Relaxed structures: P4/nmm CuMnAs(001) on Pm-3m NbO(100)

5 cells of CuMnAs(001) on 4 of NbO(100), with [2-10] along [010]; the film is strained by −0.3% and −0.3% in the plane and +0.4% along its normal. The learned potential PET-MAD placed the film on the substrate, for up to three pairs of terminations. DFT then relaxed up to 6 Å on each side of the interface, with the rest of the substrate held and the rest of the film rigid, and the same atoms of each slab alone.

The interface (20 As, 20 Cu, 20 Mn, 36 Nb and 36 O atoms), relaxed in r2SCAN+rVV10:
132
Lattice="8.4168 0 0 0 8.4168 0 0 0 38.4" pbc="T T F"
O 2.096 0.006 7.319
O 6.305 0.006 7.319
O 4.202 2.11 7.321
O 8.41 2.11 7.321
O 2.096 4.214 7.319
O 6.305 4.214 7.319
O 4.202 6.318 7.321
O 8.41 6.318 7.321
Nb 2.103 2.116 7.449
Nb 6.312 2.116 7.449
Nb 2.103 6.325 7.449
Nb 6.312 6.325 7.449
Nb 4.204 2.11 9.342
Nb 8.412 2.11 9.342
Nb 2.101 4.202 9.342
Nb 6.31 4.202 9.342
Nb 4.204 6.319 9.342
Nb 8.412 6.319 9.342
Nb 2.101 8.41 9.342
Nb 6.31 8.41 9.342
O 4.204 0.006 9.511
O 8.413 0.006 9.511
O 4.204 4.214 9.511
O 8.413 4.214 9.511
O 2.093 0.007 11.535
O 6.302 0.007 11.535
O 4.203 2.107 11.536
O 8.412 2.107 11.536
O 2.093 4.215 11.535
O 6.302 4.215 11.535
O 4.203 6.315 11.536
O 8.412 6.315 11.536
Nb 2.101 2.11 11.608
Nb 6.309 2.11 11.608
Nb 2.101 6.318 11.608
Nb 6.309 6.318 11.608
Nb 2.095 0.015 13.638
O 4.203 0.004 13.646
O 8.411 0.004 13.634
Nb 4.216 2.111 13.638
Nb 8.396 2.105 13.636
Nb 2.102 4.201 13.636
O 4.203 4.212 13.634
Nb 6.303 4.224 13.636
O 8.411 4.212 13.65
Nb 0.008 6.32 13.636
Nb 4.188 6.313 13.638
Nb 6.31 8.409 13.638
O 2.084 0.018 15.739
Nb 2.105 2.109 15.679
O 4.216 2.123 15.739
Nb 6.307 2.103 15.677
O 8.4 2.095 15.741
O 2.111 4.202 15.741
O 6.293 4.225 15.741
O 0.006 6.33 15.74
Nb 2.098 6.325 15.677
O 4.189 6.302 15.739
Nb 6.3 6.317 15.679
O 6.32 8.408 15.739
O 8.411 4.213 17.519
O 4.202 0.005 17.583
O 8.411 0.004 17.785
O 4.202 4.213 17.786
Nb 2.126 0.327 17.881
Nb 4.52 2.082 17.88
Nb 8.112 2.144 17.869
Nb 2.061 3.911 17.868
Nb 6.343 4.516 17.869
Nb 0.292 6.282 17.867
Nb 3.884 6.344 17.881
Nb 6.279 8.101 17.88
Cu 8.412 0.005 20.117
Cu 5.916 0.947 20.094
Cu 3.258 1.715 20.096
Cu 0.926 2.519 20.091
Cu 6.715 3.281 20.089
Cu 4.204 4.213 20.115
Cu 1.693 5.148 20.087
Cu 7.481 5.908 20.092
Cu 5.15 6.712 20.095
Cu 2.491 7.482 20.095
As 4.204 0.005 21.684
As 7.596 1.706 21.758
As 2.503 3.4 21.757
As 5.904 5.028 21.758
As 0.811 6.722 21.758
Mn 1.692 0.818 22.177
Mn 5.015 2.516 22.175
Mn 8.412 4.214 22.156
Mn 3.392 5.912 22.175
Mn 6.715 7.61 22.177
Mn 4.204 0.005 24.187
Mn 7.581 1.684 24.239
Mn 2.525 3.383 24.238
Mn 5.883 5.044 24.238
Mn 0.827 6.744 24.239
As 1.686 0.849 24.677
As 5.048 2.524 24.676
As 8.412 4.214 24.678
As 3.36 5.904 24.676
As 6.723 7.578 24.677
Cu 8.413 0.005 26.356
Cu 5.888 0.847 26.356
Cu 3.362 1.689 26.356
Cu 0.838 2.53 26.356
Cu 6.729 3.372 26.356
Cu 4.204 4.214 26.356
Cu 1.679 5.055 26.356
Cu 7.571 5.897 26.356
Cu 5.046 6.739 26.356
Cu 2.521 7.58 26.356
As 4.204 0.005 28.017
As 7.571 1.689 28.017
As 2.521 3.372 28.017
As 5.888 5.055 28.017
As 0.838 6.739 28.017
Mn 1.679 0.847 28.494
Mn 5.046 2.53 28.494
Mn 8.413 4.214 28.494
Mn 3.362 5.897 28.494
Mn 6.729 7.58 28.494
Mn 4.204 0.005 30.511
Mn 7.571 1.689 30.511
Mn 2.521 3.372 30.511
Mn 5.888 5.055 30.511
Mn 0.838 6.739 30.511
As 1.679 0.847 30.987
As 5.046 2.53 30.987
As 8.413 4.214 30.987
As 3.362 5.897 30.987
As 6.729 7.58 30.987

The strained slab of P4/nmm CuMnAs(001) alone (20 As, 20 Cu and 20 Mn atoms), relaxed in r2SCAN+rVV10:
60
Lattice="8.4168 0 0 0 8.4168 0 0 0 24" pbc="T T F"
Cu 0.001 0.004 6.656
Cu 5.893 0.846 6.656
Cu 3.368 1.687 6.656
Cu 0.843 2.529 6.656
Cu 6.734 3.37 6.656
Cu 4.209 4.212 6.656
Cu 1.684 5.054 6.656
Cu 7.576 5.896 6.656
Cu 5.051 6.737 6.656
Cu 2.526 7.579 6.656
As 4.209 0.004 8.198
As 7.576 1.687 8.198
As 2.526 3.37 8.198
As 5.893 5.054 8.198
As 0.843 6.737 8.198
Mn 1.684 0.846 8.613
Mn 5.051 2.529 8.613
Mn 0.001 4.212 8.613
Mn 3.367 5.896 8.613
Mn 6.734 7.579 8.613
Mn 4.209 0.004 10.683
Mn 7.576 1.687 10.683
Mn 2.526 3.37 10.683
Mn 5.892 5.054 10.683
Mn 0.842 6.737 10.683
As 1.684 0.845 11.142
As 5.051 2.529 11.142
As 0.001 4.212 11.142
As 3.367 5.895 11.142
As 6.734 7.579 11.142
Cu 0.001 0.003 12.831
Cu 5.892 0.845 12.831
Cu 3.367 1.687 12.831
Cu 0.842 2.528 12.831
Cu 6.734 3.37 12.831
Cu 4.209 4.212 12.831
Cu 1.684 5.053 12.831
Cu 7.576 5.895 12.831
Cu 5.051 6.737 12.831
Cu 2.526 7.579 12.831
As 4.209 0.003 14.492
As 7.576 1.687 14.492
As 2.526 3.37 14.492
As 5.892 5.053 14.492
As 0.842 6.737 14.492
Mn 1.684 0.845 14.968
Mn 5.051 2.528 14.968
Mn 0.001 4.212 14.968
Mn 3.367 5.895 14.968
Mn 6.734 7.579 14.968
Mn 4.209 0.003 16.985
Mn 7.576 1.687 16.985
Mn 2.526 3.37 16.985
Mn 5.892 5.053 16.985
Mn 0.842 6.737 16.985
As 1.684 0.845 17.462
As 5.051 2.528 17.462
As 0.001 4.212 17.462
As 3.367 5.895 17.462
As 6.734 7.579 17.462

The interface (20 As, 20 Cu, 20 Mn, 36 Nb and 36 O atoms), relaxed in r2SCAN+rVV10:
132
Lattice="8.4168 0 0 0 8.4168 0 0 0 38.4" pbc="T T F"
O 2.096 0.006 7.354
O 6.305 0.006 7.354
O 4.202 2.11 7.356
O 8.41 2.11 7.356
O 2.096 4.214 7.354
O 6.305 4.214 7.354
O 4.202 6.318 7.356
O 8.41 6.318 7.356
Nb 2.103 2.116 7.484
Nb 6.312 2.116 7.484
Nb 2.103 6.325 7.484
Nb 6.312 6.325 7.484
Nb 4.204 2.11 9.377
Nb 8.412 2.11 9.377
Nb 2.101 4.202 9.377
Nb 6.31 4.202 9.377
Nb 4.204 6.319 9.377
Nb 8.412 6.319 9.377
Nb 2.101 8.41 9.377
Nb 6.31 8.41 9.377
O 4.204 0.006 9.546
O 8.413 0.006 9.546
O 4.204 4.214 9.546
O 8.413 4.214 9.546
O 2.093 0.007 11.57
O 6.302 0.007 11.57
Nb 2.101 2.11 11.643
O 4.203 2.107 11.571
Nb 6.309 2.11 11.643
O 8.412 2.107 11.571
O 2.093 4.215 11.57
O 6.302 4.215 11.57
Nb 2.101 6.318 11.643
O 4.203 6.315 11.571
Nb 6.309 6.318 11.643
O 8.412 6.315 11.571
Nb 2.099 0.017 13.668
O 4.203 0.004 13.683
O 8.411 0.004 13.68
Nb 4.216 2.108 13.673
Nb 8.393 2.109 13.668
Nb 2.099 4.202 13.673
O 4.203 4.212 13.691
Nb 6.306 4.221 13.673
O 8.411 4.213 13.683
Nb 0.012 6.316 13.668
Nb 4.189 6.316 13.673
Nb 6.306 8.406 13.669
Nb 2.106 2.122 15.736
Nb 6.293 2.117 15.732
Nb 2.112 6.31 15.733
Nb 6.3 6.305 15.736
O 2.078 0.028 15.76
O 4.207 2.069 15.77
O 8.388 2.088 15.758
O 2.06 4.208 15.77
O 6.345 4.218 15.771
O 0.018 6.337 15.759
O 4.198 6.356 15.77
O 6.327 8.399 15.76
O 4.203 4.212 17.365
O 4.202 0.004 17.613
O 8.411 4.213 17.614
O 8.411 0.004 17.777
Nb 2.141 0.278 17.861
Nb 8.14 2.151 17.859
Nb 0.266 6.275 17.861
Nb 6.264 8.148 17.861
Nb 4.456 2.154 17.951
Nb 2.142 3.96 17.95
Nb 6.263 4.466 17.951
Nb 3.95 6.271 17.95
As 4.202 4.212 19.987
As 5.808 0.943 20.071
As 0.933 2.607 20.07
As 7.472 5.817 20.071
As 2.596 7.481 20.07
Mn 8.41 0.004 20.428
Mn 3.267 1.627 20.515
Mn 6.787 3.276 20.515
Mn 1.618 5.147 20.516
Mn 5.138 6.797 20.515
Mn 4.203 4.212 22.49
Mn 5.886 0.859 22.552
Mn 0.85 2.529 22.551
Mn 7.556 5.895 22.552
Mn 2.519 7.565 22.551
As 8.411 0.004 22.961
As 3.362 1.682 23.003
As 6.733 3.371 23.003
As 1.673 5.053 23.004
As 5.043 6.742 23.003
Cu 4.203 0.004 24.664
Cu 1.672 0.844 24.654
Cu 7.571 1.681 24.654
Cu 5.05 2.533 24.653
Cu 2.524 3.365 24.653
Cu 8.411 4.212 24.664
Cu 5.882 5.059 24.653
Cu 3.356 5.891 24.653
Cu 0.835 6.743 24.654
Cu 6.734 7.58 24.654
As 5.886 0.845 26.308
As 0.836 2.529 26.308
As 4.203 4.212 26.308
As 7.57 5.895 26.308
As 2.52 7.579 26.308
Mn 8.411 0.004 26.784
Mn 3.361 1.687 26.784
Mn 6.728 3.37 26.784
Mn 1.678 5.054 26.784
Mn 5.045 6.737 26.784
Mn 5.886 0.845 28.801
Mn 0.836 2.529 28.801
Mn 4.203 4.212 28.801
Mn 7.57 5.895 28.801
Mn 2.52 7.579 28.801
As 8.411 0.004 29.277
As 3.361 1.687 29.277
As 6.728 3.37 29.277
As 1.678 5.054 29.277
As 5.045 6.737 29.277
Cu 4.203 0.004 30.938
Cu 1.678 0.845 30.938
Cu 7.57 1.687 30.938
Cu 5.045 2.529 30.938
Cu 2.52 3.37 30.938
Cu 8.411 4.212 30.938
Cu 5.886 5.054 30.938
Cu 3.361 5.895 30.938
Cu 0.836 6.737 30.938
Cu 6.728 7.579 30.938

The strained slab of P4/nmm CuMnAs(001) alone (20 As, 20 Cu and 20 Mn atoms), relaxed in r2SCAN+rVV10:
60
Lattice="8.4168 0 0 0 8.4168 0 0 0 24" pbc="T T F"
As 5.889 0.85 6.499
As 0.839 2.533 6.499
As 4.206 4.216 6.499
As 7.573 5.9 6.499
As 2.522 7.583 6.499
Mn 8.414 0.008 6.917
Mn 3.364 1.692 6.917
Mn 6.731 3.375 6.917
Mn 1.681 5.058 6.917
Mn 5.048 6.742 6.917
Mn 5.891 0.847 9.002
Mn 0.841 2.531 9.002
Mn 4.208 4.214 9.002
Mn 7.575 5.897 9.002
Mn 2.525 7.581 9.002
As 0 0.005 9.516
As 3.367 1.689 9.516
As 6.733 3.372 9.516
As 1.683 5.055 9.516
As 5.05 6.739 9.516
Cu 4.209 0.005 11.167
Cu 1.684 0.846 11.167
Cu 7.575 1.688 11.167
Cu 5.051 2.53 11.167
Cu 2.525 3.372 11.167
Cu 0.001 4.213 11.167
Cu 5.892 5.055 11.167
Cu 3.367 5.896 11.167
Cu 0.842 6.738 11.167
Cu 6.734 7.58 11.167
As 5.893 0.845 12.831
As 0.843 2.529 12.831
As 4.21 4.212 12.831
As 7.576 5.896 12.831
As 2.526 7.579 12.831
Mn 0.001 0.004 13.307
Mn 3.368 1.687 13.307
Mn 6.735 3.37 13.307
Mn 1.685 5.054 13.307
Mn 5.051 6.737 13.307
Mn 5.893 0.845 15.324
Mn 0.843 2.529 15.324
Mn 4.21 4.212 15.324
Mn 7.576 5.896 15.324
Mn 2.526 7.579 15.324
As 0.001 0.004 15.8
As 3.368 1.687 15.8
As 6.735 3.37 15.8
As 1.685 5.054 15.8
As 5.051 6.737 15.8
Cu 4.21 0.004 17.462
Cu 1.685 0.845 17.462
Cu 7.576 1.687 17.462
Cu 5.051 2.529 17.462
Cu 2.526 3.37 17.462
Cu 0.001 4.212 17.462
Cu 5.893 5.054 17.462
Cu 3.368 5.896 17.462
Cu 0.843 6.737 17.462
Cu 6.735 7.579 17.462
